Relaxed crystal structures

K3ReO4 (I-42m), relaxed in r2SCAN+rVV10:
{"group": "I-42m", "cell": {"a": 6.212, "c": 7.436}, "sites": [["K", "2a", 0, 0, 0], ["K", "4d", 0, 0.5, 0.25], ["Re", "2b", 0, 0, 0.5], ["O", "8i", 0.2018, 0.2018, 0.4464]]}

Cu3PO4 (I-42m), no spin, relaxed in r2SCAN+rVV10:
{"group": "I-42m", "cell": {"a": 4.448, "c": 8.902}, "sites": [["Cu", "2a", 0, 0, 0], ["Cu", "4d", 0, 0.5, 0.25], ["P", "2b", 0, 0, 0.5], ["O", "8i", 0.2006, 0.2006, 0.3995]]}

Y3O4Cl (R-3m), relaxed in r2SCAN+rVV10:
{"group": "R-3m", "cell": {"a": 3.695, "c": 62.789}, "sites": [["Y", "6c", 0, 0, 0.6896], ["Y", "6c", 0, 0, 0.4017], ["Y", "6c", 0, 0, 0.7812], ["O", "6c", 0, 0, 0.3469], ["O", "6c", 0, 0, 0.0456], ["O", "6c", 0, 0, 0.7444], ["O", "6c", 0, 0, 0.4383], ["Cl", "6c", 0, 0, 0.1427]]}

Ga3O4F (P-3), relaxed in r2SCAN+rVV10:
{"group": "P-3", "cell": {"a": 4.984, "c": 22.315}, "sites": [["Ga", "2d", "1/3", "2/3", 0.0134], ["Ga", "2c", 0, 0, 0.0867], ["Ga", "2d", "2/3", "1/3", 0.1133], ["Ga", "2d", "1/3", "2/3", 0.1866], ["Ga", "2c", 0, 0, 0.2134], ["Ga", "2d", "2/3", "1/3", 0.2852], ["Ga", "2d", "1/3", "2/3", 0.3142], ["Ga", "2c", 0, 0, 0.3901], ["Ga", "2d", "2/3", "1/3", 0.4088], ["O", "6g", 0.3631, 0.3333, 0.05], ["O", "6g", 0.3036, 0.0001, 0.15], ["O", "6g", 0.0303, 0.6666, 0.2498], ["O", "6g", 0.9717, 0.3305, 0.3498], ["F", "6g", 0.7094, 0.0239, 0.4457]]}

Al3O4F (P-3), relaxed in r2SCAN+rVV10:
{"group": "P-3", "cell": {"a": 4.762, "c": 21.754}, "sites": [["Al", "2d", "1/3", "2/3", 0.0112], ["Al", "2c", 0, 0, 0.0881], ["Al", "2d", "2/3", "1/3", 0.1104], ["Al", "2d", "1/3", "2/3", 0.1875], ["Al", "2c", 0, 0, 0.2098], ["Al", "2d", "2/3", "1/3", 0.2858], ["Al", "2d", "1/3", "2/3", 0.3095], ["Al", "2c", 0, 0, 0.39], ["Al", "2d", "2/3", "1/3", 0.4046], ["O", "6g", 0.3604, 0.3333, 0.0496], ["O", "6g", 0.3063, 0, 0.1489], ["O", "6g", 0.0271, 0.6664, 0.2481], ["O", "6g", 0.9754, 0.3328, 0.3477], ["F", "6g", 0.7139, 0.0337, 0.4426]]}

AlOF (P-3), no spin, relaxed in r2SCAN+rVV10:
{"group": "P-3", "cell": {"a": 4.785, "c": 8.785}, "sites": [["Al", "2d", "1/3", "2/3", 0.0318], ["Al", "2c", 0, 0, 0.2275], ["Al", "2d", "2/3", "1/3", 0.2638], ["O", "6g", 0.9754, 0.3332, 0.1235], ["F", "6g", 0.7158, 0.0356, 0.3577]]}

Al3O4F (P-1), relaxed in r2SCAN+rVV10:
{"group": "P-1", "cell": {"a": 4.762, "b": 4.763, "c": 21.783, "alpha": 87.76, "beta": 94.14, "gamma": 120}, "sites": [["Al", "2i", 0.3369, 0.6665, 0.0112], ["Al", "2i", 0.0283, 0.9984, 0.0883], ["Al", "2i", 0.7022, 0.3313, 0.1106], ["Al", "2i", 0.3936, 0.6632, 0.1877], ["Al", "2i", 0.0675, 0.9962, 0.21], ["Al", "2i", 0.7587, 0.3281, 0.2861], ["Al", "2i", 0.4329, 0.6609, 0.3099], ["Al", "2i", 0.1253, 0.9929, 0.3904], ["Al", "2i", 0.796, 0.3253, 0.4052], ["O", "2i", 0.3763, 0.3324, 0.0497], ["O", "2i", 0.6827, 0.0262, 0.0497], ["O", "2i", 0.9889, 0.6387, 0.0497], ["O", "2i", 0.3542, 0.9973, 0.1491], ["O", "2i", 0.0479, 0.3035, 0.1491], ["O", "2i", 0.7416, 0.691, 0.1491], ["O", "2i", 0.1068, 0.6618, 0.2484], ["O", "2i", 0.4134, 0.3561, 0.2484], ["O", "2i", 0.7192, 0.9683, 0.2485], ["O", "2i", 0.0872, 0.3266, 0.3481], ["O", "2i", 0.7789, 0.6359, 0.3482], ["O", "2i", 0.4688, 0.018, 0.3481], ["F", "2i", 0.8561, 0.0248, 0.4428], ["F", "2i", 0.1078, 0.6716, 0.4434], ["F", "2i", 0.4613, 0.2759, 0.4433]]}

RbCu3O4 (P4/mmm), relaxed in r2SCAN+rVV10:
{"group": "P4/mmm", "cell": {"a": 5.431, "c": 4.182}, "sites": [["Rb", "1d", 0.5, 0.5, 0.5], ["Cu", "1a", 0, 0, 0], ["Cu", "2f", 0, 0.5, 0], ["O", "4j", 0.2341, 0.2341, 0]]}

NaCu3O4 (P4/mmm), relaxed in r2SCAN:
{"group": "P4/mmm", "cell": {"a": 5.393, "c": 3.336}, "sites": [["Na", "1d", 0.5, 0.5, 0.5], ["Cu", "1a", 0, 0, 0], ["Cu", "2f", 0, 0.5, 0], ["O", "4j", 0.2383, 0.2383, 0]]}

Al3O4F (R-3), relaxed in r2SCAN+rVV10:
{"group": "R-3", "cell": {"a": 4.762, "c": 65.334}, "sites": [["Al", "6c", 0, 0, 0.6704], ["Al", "6c", 0, 0, 0.7291], ["Al", "6c", 0, 0, 0.7697], ["Al", "6c", 0, 0, 0.3701], ["Al", "6c", 0, 0, 0.4285], ["Al", "6c", 0, 0, 0.468], ["Al", "6c", 0, 0, 0.0294], ["Al", "6c", 0, 0, 0.0698], ["Al", "6c", 0, 0, 0.1299], ["O", "18f", 0.6396, 0.6667, 0.0165], ["O", "18f", 0.6937, 0, 0.0496], ["O", "18f", 0.9729, 0.3336, 0.0826], ["O", "18f", 0.0245, 0.6672, 0.1158], ["F", "18f", 0.2847, 0.9646, 0.1474]]}

Al3O4F (Cc), relaxed in r2SCAN+rVV10:
{"group": "Cc", "cell": {"a": 9.571, "b": 4.768, "c": 6.651, "beta": 110.47}, "sites": [["Al", "4a", 0, -0.006, 0], ["Al", "4a", 0.1438, 0.5181, 0.2303], ["Al", "4a", 0.8964, 0.5108, 0.7959], ["O", "4a", 0.0169, 0.8097, 0.261], ["O", "4a", 0.1006, 0.3331, 0.4536], ["O", "4a", 0.9372, 0.6603, 0.5632], ["O", "4a", 0.8222, 0.1647, 0.3538], ["F", "4a", 0.2122, 0.8386, 0.6662]]}
